Relaxed surfaces of Rb2GeCdTe4 (Fddd)

Miller indices refer to the conventional cell with roughly a = 6.8 Å, b = 14.2 Å, c = 24.6 Å. A slab's termination, or an adsorbate's site, needn't be the most stable one. Unless it was free, the lattice is the bulk crystal's, which may come from another functional.

A (011) slab (4 Cd, 4 Ge, 8 Rb and 16 Te atoms), relaxed in r2SCAN+rVV10:
32
Lattice="6.8888 0 0 0 14.1433 0 0 0 26.8398" pbc="T T F"
Rb 0.844 2.002 8.292
Te 1.057 5.67 8.258
Rb 2.601 9.074 8.292
Te 2.387 12.742 8.258
Te 4.157 2.969 9.715
Te 6.176 10.041 9.715
Ge 2.615 5.006 10.235
Cd 6.023 5.062 10.239
Ge 0.829 12.078 10.235
Cd 4.31 12.133 10.239
Te 4.098 7.054 10.883
Te 6.235 14.126 10.883
Te 1.066 4.36 12.231
Te 2.378 11.432 12.231
Rb 2.722 1.052 12.565
Rb 0.722 8.124 12.565
Rb 4.166 5.547 14.274
Rb 6.167 12.618 14.274
Te 5.823 2.239 14.609
Te 4.51 9.31 14.609
Te 0.654 6.616 15.957
Te 2.79 13.688 15.957
Cd 0.866 1.537 16.601
Ge 4.274 1.593 16.605
Cd 2.579 8.609 16.601
Ge 6.06 8.664 16.605
Te 2.732 3.63 17.125
Te 0.713 10.702 17.125
Rb 6.045 4.597 18.548
Rb 4.288 11.668 18.548
Te 5.832 0.929 18.582
Te 4.502 8.001 18.582

A (001) slab (2 Cd, 2 Ge, 4 Rb and 8 Te atoms), relaxed in r2SCAN+rVV10:
16
Lattice="6.8888 0 0 3.4444 7.3041 0 0 0 24.995" pbc="T T F"
Rb 2.583 1.826 7.96
Te 5.855 4.04 7.961
Te 9.645 6.917 7.961
Ge 4.306 5.478 9.46
Cd 7.75 5.478 9.535
Rb 6.028 1.826 10.983
Te 2.802 3.985 10.985
Te 5.809 6.972 10.985
Te 4.524 0.333 14.01
Te 7.531 3.32 14.01
Rb 4.306 5.478 14.012
Cd 2.583 1.826 15.46
Ge 6.028 1.826 15.535
Te 0.688 0.388 17.034
Te 4.479 3.265 17.034
Rb 7.75 5.478 17.035

A (012) slab (6 Cd, 6 Ge, 12 Rb and 24 Te atoms), relaxed in r2SCAN+rVV10 with the first 26 atoms held:
48
Lattice="6.8888 0 0 3.4444 18.9759 0 0 0 31.7683" pbc="T T F"
Cd 4.306 8.257 12.388
Ge 7.75 8.257 12.388
Te 1.053 1.414 12.612
Te 6.22 6.156 12.614
Rb 2.583 12.038 13.549
Rb 4.306 16.775 13.558
Te 4.113 3.681 14.492
Te 2.391 8.423 14.495
Ge 2.583 1.58 14.719
Cd 6.028 1.58 14.719
Te 5.836 13.713 14.943
Te 7.558 18.455 14.945
Rb 7.75 5.362 15.88
Rb 6.028 10.098 15.889
Te 1.053 1.747 16.826
Te 9.664 15.981 16.823
Ge 4.306 13.88 17.05
Cd 7.75 13.88 17.05
Te 4.498 7.037 17.274
Te 2.775 11.778 17.276
Rb 4.306 3.422 18.219
Rb 6.028 17.661 18.211
Te 7.558 9.304 19.154
Te 5.836 14.046 19.156
Cd 2.583 7.203 19.381
Ge 6.028 7.203 19.381
Te 7.876 14.933 8.032
Rb 7.723 11.415 9.084
Te 4.097 17.04 9.938
Cd 5.988 14.898 10.099
Ge 9.468 14.928 10.054
Te 2.407 8.168 10.298
Te 4.085 12.799 10.276
Rb 7.633 18.431 11.105
Rb 2.499 4.728 11.443
Te 6.22 10.364 12.22
Te 7.959 15.024 12.204
Te 7.558 5.096 19.549
Te 5.818 0.436 19.564
Rb 4.39 10.732 20.325
Rb 9.589 16.005 20.663
Te 2.804 2.661 21.493
Te 4.481 7.292 21.47
Ge 4.31 0.532 21.714
Cd 0.901 0.562 21.669
Te 6.236 17.396 21.83
Rb 6.055 4.045 22.684
Te 5.902 0.527 23.737

A (013) slab (8 Cd, 8 Ge, 16 Rb and 32 Te atoms), relaxed in r2SCAN+rVV10 with the first 28 atoms held:
64
Lattice="6.8888 0 0 0 25.0367 0 0 0 30.5779" pbc="T T F"
Te 6.22 8.281 12.908
Te 0.669 20.8 12.908
Rb 2.583 2.328 13.086
Rb 4.306 14.846 13.086
Ge 0.861 6.259 13.522
Cd 4.306 6.259 13.522
Cd 2.583 18.778 13.522
Ge 6.028 18.778 13.522
Rb 2.583 10.191 13.959
Rb 4.306 22.709 13.959
Te 6.22 4.237 14.136
Te 0.669 16.755 14.136
Te 5.836 12.096 15.017
Te 1.053 24.614 15.017
Te 2.391 6.815 15.561
Te 4.498 19.333 15.561
Te 4.113 2.156 16.442
Te 2.775 14.674 16.442
Rb 6.028 8.72 16.619
Rb 0.861 21.239 16.619
Ge 2.583 0.133 17.056
Cd 6.028 0.133 17.056
Cd 0.861 12.652 17.056
Ge 4.306 12.652 17.056
Rb 0.861 4.065 17.492
Rb 6.028 16.583 17.492
Te 2.775 10.63 17.67
Te 4.113 23.148 17.67
Te 1.048 12.053 7.973
Te 5.841 24.572 7.973
Te 2.748 1.952 9.475
Te 4.141 14.471 9.475
Rb 0.921 8.845 9.689
Rb 5.968 21.363 9.689
Ge 2.628 12.416 9.974
Cd 6.037 12.405 10
Cd 0.851 24.924 10
Ge 4.261 24.934 9.974
Rb 6.094 3.554 10.38
Rb 0.794 16.072 10.38
Te 4.143 10.367 10.592
Te 2.746 22.885 10.592
Te 2.374 5.739 11.464
Te 4.514 18.257 11.464
Te 5.78 0.368 12.064
Te 1.109 12.887 12.064
Te 4.553 6.024 18.514
Te 2.336 18.543 18.514
Te 1.07 0.654 19.114
Te 5.819 13.172 19.114
Te 0.699 8.544 19.986
Te 6.19 21.063 19.986
Rb 4.239 2.839 20.198
Rb 2.65 15.358 20.198
Cd 2.593 6.506 20.578
Ge 6.072 6.495 20.604
Ge 0.817 19.014 20.604
Cd 4.296 19.024 20.578
Rb 4.366 10.066 20.889
Rb 2.523 22.584 20.889
Te 0.696 4.44 21.103
Te 6.192 16.959 21.103
Te 4.492 6.858 22.605
Te 2.396 19.376 22.605

A (021) slab (6 Cd, 6 Ge, 12 Rb and 24 Te atoms), relaxed in r2SCAN+rVV10 with the first 20 atoms held:
48
Lattice="6.8888 0 0 3.4444 25.2999 0 0 0 28.3369" pbc="T T F"
Rb 6.028 23.054 11.985
Te 7.558 16.834 12.322
Te 2.775 13.735 12.519
Rb 4.306 7.516 12.856
Te 2.391 1.289 13.195
Cd 2.583 18.711 13.294
Ge 6.028 18.711 13.294
Te 5.836 10.833 13.394
Rb 0.861 4.606 13.733
Te 9.664 23.687 14.07
Te 7.558 20.587 14.267
Rb 6.028 14.368 14.604
Te 7.942 8.141 14.943
Ge 0.861 0.263 15.043
Cd 4.306 0.263 15.043
Te 4.498 17.685 15.142
Rb 2.583 11.458 15.481
Te 4.113 5.239 15.818
Te 6.22 2.139 16.015
Rb 4.306 21.22 16.352
Te 4.485 6.03 7.986
Rb 5.982 9.319 8.733
Te 0.647 3.141 8.918
Cd 2.542 5.047 9.718
Te 5.876 12.889 9.71
Ge 5.992 5.015 9.81
Rb 4.371 16.163 10.426
Te 2.772 9.974 10.572
Te 7.518 6.866 10.863
Rb 6.056 1.078 11.416
Cd 7.76 11.836 11.538
Ge 4.307 11.854 11.517
Te 4.472 19.752 11.474
Te 4.432 4.103 11.724
Te 2.457 14.871 16.613
Ge 2.581 7.119 16.819
Cd 6.017 7.137 16.799
Rb 7.722 17.896 16.921
Te 5.861 24.521 16.863
Te 6.26 12.108 17.474
Te 4.117 9 17.765
Rb 2.517 2.81 17.911
Ge 7.786 13.958 18.527
Te 1.013 6.085 18.627
Cd 4.347 13.926 18.619
Te 6.242 15.833 19.419
Rb 7.796 9.655 19.603
Te 2.404 12.944 20.351
